Relaxed structures: P63/mmc WS2(0001) on Cmc21 SrBi2Ta2O9(110)

8 cells of WS2(0001) on 1 of SrBi2Ta2O9(110), with [1-100] along [001]; the film is strained by +0.6% and +0.1% in the plane and +0.3% along its normal. The learned potential PET-MAD placed the film on the substrate, for up to three pairs of terminations. DFT then relaxed up to 6 Å on each side of the interface, with the rest of the substrate held and the rest of the film rigid, and the same atoms of each slab alone.

The interface (16 Bi, 72 O, 64 S, 8 Sr, 16 Ta and 32 W atoms), relaxed in r2SCAN+rVV10:
208
Lattice="5.518 0 0 0 12.6828 0 0 0 60.48" pbc="T T F"
O 1.288 2.88 7.352
O 1.29 6.803 8.187
Bi 5.273 12.46 8.204
O 3.264 0.934 8.251
O 3.148 4.703 8.424
Ta 2.679 2.717 8.498
Sr 0.076 4.666 8.617
O 1.182 10.9 8.966
O 4.048 10.924 8.971
Ta 2.616 6.498 9.375
O 4.353 2.807 9.887
O 1.596 2.759 10.012
Bi 5.343 9.416 10.024
O 2.967 8.201 10.067
O 0.129 0.379 10.199
Bi 2.545 11.751 10.356
O 1.507 5.699 10.633
O 4.311 5.867 10.608
Ta 0.049 2.052 11.153
O 1.322 10.308 11.577
O 4.072 10.301 11.635
Sr 2.893 3.949 11.733
O 0.139 3.878 11.967
Ta 0.047 5.983 12.05
O 0.293 7.828 12.095
O 1.54 1.565 12.452
O 4.296 1.582 12.531
Bi 2.533 8.765 12.486
O 1.605 5.697 13.315
Bi 5.305 11.14 13.406
O 4.364 5.646 13.545
O 2.911 12.071 13.802
Ta 2.833 1.266 13.873
O 2.891 3.369 14.099
Sr 0.034 3.321 14.313
O 1.296 9.641 14.261
O 4.055 9.617 14.368
Ta 2.833 5.368 14.79
O 1.41 1.364 15.215
O 4.169 1.327 15.38
O 2.911 7.098 15.525
Bi 5.305 8.108 15.563
Bi 2.546 10.609 15.78
O 0.152 11.62 15.817
O 1.41 4.707 15.963
O 4.169 4.671 16.127
Ta 0.073 0.667 16.553
Sr 2.792 2.714 17.03
O 1.296 9.101 16.975
O 4.055 9.077 17.082
O 0.132 2.666 17.244
Ta 0.073 4.769 17.47
O 0.152 6.647 17.541
O 1.605 0.389 17.798
Bi 2.546 7.578 17.937
O 4.364 0.338 18.028
O 1.605 4.49 18.714
Bi 5.305 9.933 18.806
O 4.364 4.439 18.945
O 2.911 10.864 19.202
Ta 2.833 0.059 19.273
O 2.891 2.162 19.499
Sr 0.034 2.114 19.713
O 1.296 8.434 19.661
O 4.055 8.41 19.767
Ta 2.833 4.161 20.19
O 1.41 0.157 20.615
O 4.169 0.12 20.78
O 2.911 5.891 20.925
Bi 5.305 6.901 20.963
Bi 2.546 9.402 21.18
O 0.152 10.413 21.217
O 1.41 3.501 21.362
O 4.169 3.464 21.527
Ta 0.073 12.143 21.953
Sr 2.792 1.507 22.43
O 1.296 7.894 22.375
O 4.055 7.87 22.482
O 0.132 1.459 22.643
Ta 0.073 3.562 22.87
O 0.152 5.44 22.94
O 1.605 11.865 23.198
Bi 2.546 6.371 23.337
O 4.364 11.813 23.428
O 1.519 3.242 24.219
Bi 5.3 8.74 24.233
O 4.266 3.264 24.252
O 3.057 9.685 24.643
Ta 2.809 11.529 24.688
O 2.888 0.942 24.788
Sr 0.154 0.87 25.005
O 1.323 7.221 25.121
O 4.094 7.201 25.163
Ta 2.823 2.793 25.582
O 4.252 11.817 26.127
O 1.542 11.621 26.153
Bi 5.364 5.779 26.375
O 2.886 4.476 26.502
O 4.418 2.123 26.659
Bi 2.647 8.086 26.718
O 0.125 9.303 26.68
O 1.613 2.037 26.859
Ta 5.37 11.005 27.366
O 1.334 6.592 27.777
O 3.994 6.613 27.772
Sr 2.82 0.166 28.111
Ta 5.447 2.139 28.22
O 0.372 0.169 28.335
O 0.537 3.902 28.501
Bi 2.558 5.04 28.526
O 4.067 10.739 28.596
O 3.923 2.078 29.213
S 3.43 0.302 31.517
S 0.673 1.912 31.512
S 0.662 5.087 31.547
S 3.424 6.661 31.545
S 0.668 8.239 31.53
S 3.424 9.814 31.523
S 0.67 11.399 31.512
S 3.428 3.505 31.553
W 1.589 0.31 33.07
W 4.346 1.901 33.073
W 1.59 3.493 33.094
W 4.345 5.077 33.112
W 1.587 6.663 33.106
W 4.349 8.248 33.096
W 1.592 9.825 33.088
W 4.347 11.403 33.075
S 3.425 0.311 34.629
S 0.665 1.893 34.631
S 3.428 9.835 34.65
S 0.667 11.418 34.635
S 3.427 3.475 34.656
S 0.671 5.071 34.663
S 3.427 6.666 34.664
S 0.668 8.252 34.656
S 5.257 0.316 37.836
S 2.498 1.901 37.836
S 5.257 3.487 37.836
S 2.498 5.072 37.836
S 5.257 6.657 37.836
S 2.498 8.243 37.836
S 5.257 9.828 37.836
S 2.498 11.413 37.836
W 1.578 0.316 39.395
W 4.337 1.902 39.395
W 1.578 3.487 39.395
W 4.337 5.072 39.395
W 1.578 6.658 39.395
W 4.337 8.243 39.395
W 1.578 9.829 39.395
W 4.337 11.414 39.395
S 5.258 0.316 40.955
S 2.499 1.902 40.955
S 5.258 3.487 40.955
S 2.499 5.072 40.955
S 5.258 6.658 40.955
S 2.499 8.243 40.955
S 5.258 9.829 40.955
S 2.499 11.414 40.955
S 1.578 0.315 44.066
S 4.337 1.901 44.066
S 1.578 3.486 44.066
S 4.337 5.071 44.066
S 1.578 6.657 44.066
S 4.337 8.242 44.066
S 1.578 9.827 44.066
S 4.337 11.413 44.066
W 5.257 0.315 45.625
W 2.498 1.9 45.625
W 5.257 3.485 45.625
W 2.498 5.071 45.625
W 5.257 6.656 45.625
W 2.498 8.241 45.625
W 5.257 9.827 45.625
W 2.498 11.412 45.625
S 1.578 0.314 47.184
S 4.337 1.9 47.184
S 1.578 3.485 47.184
S 4.337 5.07 47.184
S 1.578 6.656 47.184
S 4.337 8.241 47.184
S 1.578 9.827 47.184
S 4.337 11.412 47.184
S 5.252 0.315 50.236
S 2.493 1.9 50.236
S 5.252 3.485 50.236
S 2.493 5.071 50.236
S 5.252 6.656 50.236
S 2.493 8.241 50.236
S 5.252 9.827 50.236
S 2.493 11.412 50.236
W 1.574 0.314 51.795
W 4.333 1.899 51.795
W 1.574 3.484 51.795
W 4.333 5.07 51.795
W 1.574 6.655 51.795
W 4.333 8.241 51.795
W 1.574 9.826 51.795
W 4.333 11.411 51.795
S 5.252 0.314 53.354
S 2.493 1.899 53.354
S 5.252 3.485 53.354
S 2.493 5.07 53.354
S 5.252 6.655 53.354
S 2.493 8.241 53.354
S 5.252 9.826 53.354
S 2.493 11.411 53.354

The strained slab of P63/mmc WS2(0001) alone (64 S and 32 W atoms), relaxed in r2SCAN+rVV10:
96
Lattice="5.518 0 0 0 12.6828 0 0 0 35.84" pbc="T T F"
S 3.434 0.322 7.04
S 0.674 1.908 7.04
S 3.434 3.493 7.04
S 0.674 5.079 7.04
S 3.434 6.664 7.04
S 0.674 8.249 7.04
S 3.434 9.835 7.04
S 0.674 11.42 7.04
W 1.596 0.322 8.599
W 4.355 1.908 8.6
W 1.596 3.493 8.599
W 4.355 5.078 8.6
W 1.596 6.664 8.599
W 4.355 8.249 8.6
W 1.596 9.834 8.599
W 4.355 11.42 8.6
S 3.433 0.322 10.157
S 0.675 1.908 10.156
S 3.433 3.493 10.157
S 0.675 5.079 10.157
S 3.433 6.664 10.157
S 0.676 8.249 10.157
S 3.433 9.835 10.157
S 0.676 11.42 10.156
S 5.276 0.324 13.221
S 2.516 1.909 13.221
S 5.276 3.494 13.221
S 2.516 5.08 13.221
S 5.276 6.665 13.221
S 2.516 8.25 13.221
S 5.276 9.836 13.221
S 2.516 11.421 13.221
W 1.597 0.324 14.781
W 4.356 1.91 14.781
W 1.597 3.495 14.781
W 4.356 5.08 14.781
W 1.597 6.665 14.781
W 4.356 8.251 14.781
W 1.597 9.836 14.781
W 4.356 11.422 14.781
S 5.276 0.324 16.341
S 2.517 1.91 16.341
S 5.276 3.495 16.341
S 2.517 5.08 16.341
S 5.276 6.665 16.341
S 2.517 8.251 16.341
S 5.276 9.836 16.341
S 2.517 11.422 16.341
S 1.596 0.323 19.451
S 4.355 1.908 19.451
S 1.596 3.494 19.451
S 4.355 5.079 19.451
S 1.596 6.664 19.451
S 4.355 8.25 19.451
S 1.596 9.835 19.451
S 4.355 11.42 19.451
W 5.276 0.322 21.01
W 2.517 1.908 21.01
W 5.276 3.493 21.01
W 2.517 5.078 21.01
W 5.276 6.664 21.01
W 2.517 8.249 21.01
W 5.276 9.834 21.01
W 2.517 11.42 21.01
S 1.596 0.322 22.57
S 4.355 1.907 22.57
S 1.596 3.493 22.57
S 4.355 5.078 22.57
S 1.596 6.663 22.57
S 4.355 8.249 22.57
S 1.596 9.834 22.57
S 4.355 11.419 22.57
S 5.27 0.322 25.622
S 2.511 1.908 25.622
S 5.27 3.493 25.622
S 2.511 5.078 25.622
S 5.27 6.664 25.622
S 2.511 8.249 25.622
S 5.27 9.834 25.622
S 2.511 11.42 25.622
W 1.592 0.321 27.181
W 4.351 1.907 27.181
W 1.592 3.492 27.181
W 4.351 5.077 27.181
W 1.592 6.663 27.181
W 4.351 8.248 27.181
W 1.592 9.834 27.181
W 4.351 11.419 27.181
S 5.27 0.322 28.74
S 2.511 1.907 28.74
S 5.27 3.492 28.74
S 2.511 5.078 28.74
S 5.27 6.663 28.74
S 2.511 8.248 28.74
S 5.27 9.834 28.74
S 2.511 11.419 28.74

The interface (16 Bi, 72 O, 64 S, 8 Sr, 16 Ta and 32 W atoms), relaxed in r2SCAN+rVV10:
208
Lattice="5.518 0 0 0 12.6828 0 0 0 60.48" pbc="T T F"
O 4.888 2.201 7.151
Bi 0.32 9.381 7.485
O 5.447 12.064 7.994
O 3.933 5.927 8.151
O 0.869 7.466 8.288
Ta 0.062 1.148 8.425
Sr 3.056 3.654 8.393
O 0.527 4.237 8.891
O 1.656 10.076 8.884
O 4.484 9.497 9.029
Ta 5.47 5.964 9.131
O 1.774 1.57 9.265
O 4.438 1.563 9.86
Bi 2.668 8.486 9.937
Bi 5.435 10.914 10.457
O 1.587 6.089 10.593
O 4.462 5.836 10.795
Ta 2.801 1.253 11
O 2.883 3.492 11.046
O 2.75 12.109 10.968
Sr 0.026 3.424 11.389
O 1.299 9.51 11.44
O 3.99 9.579 11.547
Ta 2.802 5.403 11.854
O 1.363 1.459 12.273
O 4.122 1.345 12.497
O 2.995 7.088 12.759
Bi 5.258 7.982 12.773
Bi 2.546 10.609 12.905
O 0.152 11.62 12.942
O 1.41 4.707 13.087
O 4.169 4.671 13.252
Ta 0.073 0.667 13.678
O 1.296 9.101 14.1
Sr 2.792 2.714 14.155
O 4.055 9.077 14.207
O 0.132 2.666 14.368
Ta 0.073 4.769 14.595
O 0.152 6.647 14.665
O 1.605 0.389 14.923
Bi 2.546 7.578 15.062
O 4.364 0.338 15.153
O 1.605 4.49 15.839
Bi 5.305 9.933 15.931
O 4.364 4.439 16.07
O 2.911 10.864 16.327
Ta 2.833 0.059 16.398
O 2.891 2.162 16.624
Sr 0.034 2.114 16.838
O 1.296 8.434 16.786
O 4.055 8.41 16.892
Ta 2.833 4.161 17.314
O 1.41 0.157 17.74
O 4.169 0.12 17.905
O 2.911 5.891 18.05
Bi 5.305 6.901 18.088
Bi 2.546 9.402 18.304
O 0.152 10.413 18.342
O 1.41 3.501 18.487
O 4.169 3.464 18.652
Ta 0.073 12.143 19.078
O 1.296 7.894 19.5
Sr 2.792 1.507 19.554
O 4.055 7.87 19.606
O 0.132 1.459 19.768
Ta 0.073 3.562 19.995
O 0.152 5.44 20.065
O 1.605 11.865 20.323
Bi 2.546 6.371 20.462
O 4.364 11.813 20.553
O 1.605 3.283 21.239
Bi 5.305 8.726 21.33
O 4.364 3.232 21.47
O 2.911 9.657 21.727
Ta 2.833 11.535 21.797
O 2.891 0.955 22.024
Sr 0.034 0.907 22.238
O 1.296 7.227 22.186
O 4.055 7.203 22.292
Ta 2.833 2.954 22.714
O 1.41 11.633 23.14
O 4.189 11.605 23.32
Bi 5.322 5.749 23.401
O 2.932 4.653 23.458
Bi 2.486 8.338 23.639
O 0.255 9.219 23.641
O 1.374 2.267 23.9
O 4.127 2.159 24.128
Ta 0.05 10.906 24.553
O 1.244 6.722 24.792
O 4.055 6.79 24.922
Sr 2.8 0.188 25.029
O 0.151 0.123 25.375
Ta 0.056 2.391 25.391
O 0.03 4.206 25.397
O 1.713 10.446 25.622
Bi 2.659 5.357 25.822
O 4.352 10.228 25.808
O 1.696 2.11 26.548
Bi 5.399 7.77 26.469
O 4.531 2.083 27.129
O 1.707 6.723 27.296
Ta 2.724 10.307 27.284
O 4.431 6.131 27.453
O 3.325 12.037 27.539
Ta 2.836 2.525 27.98
O 3.607 8.741 28.023
Sr 0.28 12.624 27.995
O 1.203 10.377 28.292
O 2.683 4.27 28.49
Bi 3.053 6.731 28.851
O 2.142 1.456 29.243
S 1.169 0.203 31.675
S 3.954 1.806 31.665
S 1.181 3.392 31.665
S 3.953 4.976 31.683
S 1.175 6.565 31.698
S 3.957 8.164 31.708
S 1.184 9.728 31.684
S 3.943 11.314 31.669
W 3.019 0.222 33.219
W 0.266 1.805 33.23
W 3.019 3.387 33.225
W 0.267 4.969 33.247
W 3.026 6.563 33.246
W 3.017 9.741 33.248
W 0.259 11.313 33.244
W 0.27 8.153 33.262
S 1.187 0.222 34.791
S 3.942 1.804 34.784
S 1.19 3.382 34.796
S 3.941 4.967 34.797
S 1.189 6.555 34.809
S 3.941 8.151 34.81
S 1.186 9.74 34.816
S 3.937 11.332 34.797
S 3.019 0.222 37.921
S 0.26 1.807 37.921
S 3.019 3.393 37.921
S 0.26 4.978 37.921
S 3.019 6.563 37.921
S 0.26 8.149 37.921
S 3.019 9.734 37.921
S 0.26 11.319 37.921
W 1.18 0.223 39.481
W 3.939 1.808 39.481
W 1.18 3.393 39.481
W 3.939 4.979 39.481
W 1.18 6.564 39.481
W 3.939 8.149 39.481
W 1.18 9.735 39.481
W 3.939 11.32 39.481
S 3.018 0.223 41.041
S 0.259 1.808 41.041
S 3.018 3.393 41.041
S 0.259 4.979 41.041
S 3.018 6.564 41.041
S 0.259 8.149 41.041
S 3.018 9.735 41.041
S 0.259 11.32 41.041
S 1.18 0.221 44.152
S 3.939 1.807 44.152
S 1.18 3.392 44.152
S 3.939 4.978 44.152
S 1.18 6.563 44.152
S 3.939 8.148 44.152
S 1.18 9.733 44.152
S 3.939 11.319 44.152
W 3.019 0.221 45.711
W 0.26 1.806 45.711
W 3.019 3.392 45.711
W 0.26 4.977 45.711
W 3.019 6.562 45.711
W 0.26 8.148 45.711
W 3.019 9.733 45.711
W 0.26 11.318 45.711
S 1.18 0.221 47.27
S 3.939 1.806 47.27
S 1.18 3.391 47.27
S 3.939 4.977 47.27
S 1.18 6.562 47.27
S 3.939 8.147 47.27
S 1.18 9.733 47.27
S 3.939 11.318 47.27
S 3.024 0.221 50.322
S 0.265 1.806 50.322
S 3.024 3.392 50.322
S 0.265 4.977 50.322
S 3.024 6.562 50.322
S 0.265 8.148 50.322
S 3.024 9.733 50.322
S 0.265 11.318 50.322
W 1.184 0.22 51.881
W 3.943 1.805 51.881
W 1.184 3.391 51.881
W 3.943 4.976 51.881
W 1.184 6.561 51.881
W 3.943 8.147 51.881
W 1.184 9.732 51.881
W 3.943 11.317 51.881
S 3.024 0.22 53.44
S 0.265 1.806 53.44
S 3.024 3.391 53.44
S 0.265 4.976 53.44
S 3.024 6.561 53.44
S 0.265 8.147 53.44
S 3.024 9.732 53.44
S 0.265 11.318 53.44
